Relaxed surfaces of Hf4ZrN5 (I4/m)

Miller indices refer to the conventional cell with roughly a = 7.1 Å, c = 4.5 Å. A slab's termination, or an adsorbate's site, needn't be the most stable one. Unless it was free, the lattice is the bulk crystal's, which may come from another functional.

A (310) slab (20 Hf, 25 N and 5 Zr atoms), relaxed in PBEsol:
50
Lattice="4.5078 0 0 2.2539 11.2843 0 0 0 24.0921" pbc="T T F"
N 0 0 7.425
N 2.254 2.225 7.464
N 4.508 4.511 7.46
N 2.254 6.807 7.467
N 4.508 9.028 7.478
Zr 2.254 4.513 7.639
Hf 4.508 6.769 7.643
Hf 2.254 0.002 7.657
Hf 4.508 2.25 7.653
Hf 2.254 9.037 7.661
Zr 0 0.002 9.79
N 2.254 0.003 9.8
Hf 2.254 2.261 9.782
N 4.508 2.289 9.801
N 2.254 4.507 9.833
Hf 4.508 4.524 9.788
Hf 2.254 6.753 9.792
N 4.508 6.777 9.767
N 2.254 8.995 9.798
Hf 4.508 9.03 9.8
Hf 2.254 0.01 12.046
Hf 4.508 2.247 12.046
N 2.254 2.26 12.018
N 4.508 4.481 12.039
N 2.254 6.771 12.046
Zr 4.508 6.771 12.046
Hf 2.254 9.028 12.034
Hf 2.254 4.513 12.058
N 4.508 9.06 12.053
N 2.254 11.281 12.074
Zr 2.254 2.255 14.302
N 4.508 2.254 14.292
N 2.254 4.546 14.294
Hf 4.508 4.511 14.292
Hf 2.254 6.788 14.3
N 4.508 6.765 14.325
N 2.254 9.034 14.26
Hf 4.508 9.018 14.304
Hf 2.254 11.28 14.31
N 4.508 11.252 14.291
Hf 2.254 0.007 16.439
Hf 4.508 2.255 16.435
Hf 2.254 4.505 16.431
Hf 4.508 6.772 16.449
Zr 2.254 9.028 16.453
N 4.508 0.032 16.628
N 4.508 4.514 16.614
N 2.254 6.734 16.625
N 4.508 9.03 16.633
N 2.254 2.257 16.667

A (001) slab (20 Hf, 25 N and 5 Zr atoms), relaxed in PBEsol:
50
Lattice="7.1368 0 0 0 7.1368 0 0 0 24.0156" pbc="T T F"
N 4.965 0.72 7.433
N 0.72 2.172 7.433
N 3.568 3.568 7.373
N 6.417 4.965 7.433
N 2.172 6.417 7.433
Zr 0 0 7.596
Hf 2.856 1.434 7.617
Hf 5.703 2.856 7.617
Hf 1.434 4.281 7.617
Hf 4.281 5.703 7.617
Zr 3.568 3.568 9.743
N 0 0 9.762
Hf 5.006 0.719 9.753
N 2.851 1.398 9.761
Hf 0.719 2.131 9.753
N 5.739 2.851 9.761
N 1.398 4.286 9.761
Hf 6.418 5.006 9.753
N 4.286 5.739 9.761
Hf 2.131 6.418 9.753
Zr 0 0 12.008
N 4.963 0.722 12.008
Hf 2.847 1.43 12.008
N 0.722 2.174 12.008
Hf 5.707 2.847 12.008
N 3.568 3.568 12.008
Hf 1.43 4.29 12.008
N 6.415 4.963 12.008
Hf 4.29 5.707 12.008
N 2.174 6.415 12.008
N 0 0 14.254
Hf 5.006 0.719 14.262
N 2.851 1.398 14.255
Hf 0.719 2.131 14.262
N 5.739 2.851 14.255
Zr 3.568 3.568 14.272
N 1.398 4.286 14.255
Hf 6.418 5.006 14.262
N 4.286 5.739 14.255
Hf 2.131 6.418 14.262
Zr 0 0 16.419
Hf 2.856 1.434 16.398
Hf 5.703 2.856 16.398
Hf 1.434 4.281 16.398
Hf 4.281 5.703 16.398
N 4.965 0.72 16.582
N 0.72 2.172 16.582
N 3.568 3.568 16.643
N 6.417 4.965 16.582
N 2.172 6.417 16.582

A (100) slab (24 Hf, 30 N and 6 Zr atoms), relaxed in PBEsol:
60
Lattice="4.5078 0 0 0 14.2736 0 0 0 25.7052" pbc="T T F"
N 2.254 14.08 7.528
Zr 0 14.098 7.649
N 0 4.874 8.193
N 0 12.085 8.243
Hf 2.254 4.868 8.32
Hf 2.254 12.109 8.42
N 2.254 9.949 8.848
N 2.254 2.89 8.862
Hf 0 2.895 9.011
Hf 0 10.044 9.087
Hf 2.254 0.793 9.533
N 0 0.688 9.639
N 0 7.925 9.661
Hf 2.254 7.968 9.696
Hf 0 5.809 10.195
N 2.254 5.747 10.279
Hf 0 12.855 10.415
N 2.254 12.916 10.388
N 0 3.571 11.045
Zr 2.254 3.575 11.065
N 0 10.707 11.12
Zr 2.254 10.71 11.126
Hf 0 1.396 11.744
N 2.254 8.515 11.749
N 2.254 1.401 11.807
Hf 0 8.571 11.852
N 0 6.399 12.381
Hf 2.254 6.382 12.425
Hf 2.254 13.548 12.526
N 0 13.568 12.498
Hf 0 4.294 13.179
N 2.254 4.274 13.207
N 2.254 11.443 13.325
Hf 0 11.46 13.28
N 0 2.167 13.898
Hf 2.254 9.271 13.853
Hf 2.254 2.172 13.961
N 0 9.327 13.957
Zr 0 7.132 14.579
N 2.254 7.135 14.585
Zr 0 14.267 14.64
N 2.254 14.271 14.661
N 0 4.926 15.317
Hf 2.254 4.987 15.29
N 0 12.095 15.426
Hf 2.254 12.033 15.51
Hf 0 9.874 16.009
N 2.254 9.917 16.044
N 2.254 2.88 16.066
Hf 0 2.775 16.173
Hf 2.254 7.798 16.618
Hf 2.254 0.673 16.694
N 0 0.678 16.843
N 0 7.893 16.857
Hf 0 5.733 17.285
Hf 0 12.974 17.385
N 2.254 5.757 17.462
N 2.254 12.968 17.513
Zr 2.254 3.744 18.056
N 0 3.762 18.177
